Relaxed surfaces of Rb4La4ReTa6SbO28 (Cm)

Miller indices refer to the conventional cell with roughly a = 11.0 Å, b = 11.0 Å, c = 11.1 Å, beta = 89.5°. A slab's termination, or an adsorbate's site, needn't be the most stable one. Unless it was free, the lattice is the bulk crystal's, which may come from another functional.

A (001) slab (4 La, 28 O, 4 Rb, 1 Re, 1 Sb and 6 Ta atoms), relaxed in r2SCAN with the first 25 atoms held:
44
Lattice="7.7913 0 0 -0.028 7.7912 0 0 0 26.955" pbc="T T F"
Re -0.026 7.789 11.405
O 5.825 0.031 11.507
O 7.754 1.966 11.507
O 1.937 3.919 11.621
O 3.851 5.84 11.621
O 3.867 1.995 11.822
O 5.782 3.918 11.822
O 1.968 0.025 11.906
O 7.746 5.823 11.906
O 7.616 0.174 13.433
La 5.845 1.939 13.499
La 1.875 2.016 13.51
O 0.099 3.674 13.538
La 1.94 5.831 13.514
La 5.754 5.909 13.51
O 4.09 7.679 13.538
O 3.721 4.056 13.672
O 1.926 0.015 15.228
O 3.874 1.953 15.219
O 5.825 3.91 15.219
O 7.755 5.865 15.228
O 5.859 0.014 15.537
O 7.771 1.933 15.537
O 1.893 3.917 15.493
O 3.853 5.884 15.493
Rb 1.844 2.068 8.755
Rb 5.702 5.94 8.755
O 3.72 0.098 9.538
O 3.943 3.834 9.485
O 7.678 4.071 9.538
O 0.163 7.601 9.717
Ta 3.878 0.037 11.317
Ta 3.868 3.909 11.254
Ta 7.74 3.913 11.317
Sb 3.877 3.9 15.732
Ta 3.884 0.028 15.805
Ta 7.75 3.908 15.805
Ta -0.014 7.777 15.862
O 3.776 0.129 17.569
O 3.981 3.797 17.57
O 7.648 4.014 17.569
O 0.111 7.653 17.612
Rb 2.088 5.683 18.447
Rb 5.83 1.955 18.453

A (001) slab (4 La, 28 O, 4 Rb, 1 Re, 1 Sb and 6 Ta atoms), relaxed in r2SCAN with the first 20 atoms held:
44
Lattice="7.7913 0 0 -0.028 7.7912 0 0 0 25.4534" pbc="T T F"
O 7.616 0.174 11.91
La 5.845 1.939 11.975
La 1.875 2.016 11.987
O 0.099 3.674 12.014
La 1.94 5.831 11.991
La 5.754 5.909 11.987
O 4.09 7.679 12.014
O 3.721 4.056 12.149
O 1.926 0.015 13.705
O 3.874 1.953 13.695
O 5.825 3.91 13.695
O 7.755 5.865 13.705
O 5.859 0.014 14.014
O 7.771 1.933 14.014
O 1.893 3.917 13.97
O 3.853 5.884 13.97
Sb 3.873 3.904 14.198
Ta 3.882 0.028 14.261
Ta 7.749 3.909 14.261
Ta -0.019 7.782 14.322
O 3.972 3.805 7.948
O 3.662 0.11 7.984
O 7.666 4.129 7.984
O 0.186 7.578 8.141
Ta 3.877 3.9 9.646
Ta 3.87 0.027 9.677
Ta 7.75 3.921 9.677
Re -0.026 7.79 9.771
O 5.874 0.017 9.988
O 7.768 1.917 9.988
O 1.925 3.918 10.156
O 3.852 5.852 10.156
O 3.871 1.973 10.341
O 5.805 3.913 10.341
O 1.913 0.021 10.364
O 7.75 5.878 10.364
O 3.795 0.116 16.089
O 3.954 3.824 16.081
O 7.661 3.996 16.089
O 0.08 7.683 16.134
Rb 5.846 1.939 16.897
Rb 1.909 2.027 16.906
Rb 1.995 5.776 16.905
Rb 5.743 5.875 16.906

A (111) slab (8 La, 56 O, 8 Rb, 2 Re, 2 Sb and 12 Ta atoms), relaxed in r2SCAN with the first 37 atoms held:
88
Lattice="7.7913 0 0 -0.0075 13.5222 0 0 0 28.4285" pbc="T T F"
O 5.837 1.49 11.916
O 3.778 8.016 11.875
O 1.905 1.742 12.095
Ta 3.881 1.953 12.225
Ta 7.754 1.982 12.291
Rb 2.005 5.713 12.419
Rb 5.745 5.73 12.484
La 1.974 12.517 12.485
La 5.788 12.475 12.552
Ta 3.859 9.51 12.823
Ta 7.775 9.558 12.851
O 5.791 9.828 13.032
O 3.99 3.476 13.137
O 1.946 9.992 13.149
O 7.633 3.36 13.402
O 7.772 0.376 13.507
O 3.882 0.604 13.643
O 4.007 11.586 14.096
O 7.629 11.257 14.332
O 7.766 8.614 14.567
O 3.861 8.889 14.723
O 4.019 5.918 14.958
O 1.903 12.77 15.103
O 7.506 5.904 15.339
O 5.835 12.999 15.255
Sb 3.854 13.178 15.396
Ta 7.77 13.232 15.428
Rb 5.737 3.417 15.749
La 1.882 10.23 15.731
La 5.853 10.284 15.674
Rb 1.947 3.431 15.767
Ta 3.849 7.333 16.029
Re 7.726 7.402 16.12
O 1.903 7.504 16.152
O 0.113 1.223 16.355
O 5.76 7.827 16.386
O 3.766 1.116 16.535
O 7.599 12.696 8.192
O 0.059 1.965 8.256
O 3.926 13.339 8.469
O 5.894 3.518 8.739
O 4.005 10.273 8.675
O 1.909 3.569 8.928
Sb 3.904 4.296 8.88
Ta 7.786 3.895 9.021
O 7.779 5.714 8.99
O 7.635 10.155 9.142
La 1.998 1.174 9.302
La 5.916 1.16 9.266
Rb 1.963 7.923 9.449
Rb 5.781 7.868 9.488
Ta 3.93 11.784 9.604
Re -0.001 11.786 9.655
O 1.851 11.877 9.755
O 5.883 12.082 10.042
O 3.922 2.511 10.248
O 3.942 5.586 10.243
O 0.142 0.124 10.67
O 7.693 3.2 10.774
O 3.674 13.44 11.134
O 3.838 10.905 11.454
O -0.002 11.167 11.61
O 0.054 8.174 11.713
O 3.833 11.602 16.674
O 7.777 11.874 16.86
O 0.08 9.161 17.059
O 3.667 8.873 17.561
O 3.89 5.979 17.662
O 7.746 3.784 18.008
O 7.744 6.738 18.024
O 5.781 10.662 18.252
O 1.896 10.778 18.421
Ta 3.849 11.148 18.677
Ta 7.72 11.05 18.691
Rb 1.953 1.138 18.835
Rb 5.746 1.193 18.819
Ta 7.749 5.204 19.062
La 5.613 8.303 19.088
La 2.044 8.353 19.215
Ta 3.857 5.319 19.392
O 3.904 12.74 19.446
O 3.846 3.508 19.472
O 1.747 5.467 19.729
O 5.96 5.462 19.738
O 7.643 12.513 19.674
O 7.696 9.416 19.782
O 3.891 9.795 20.003
O 3.848 7.068 20.248
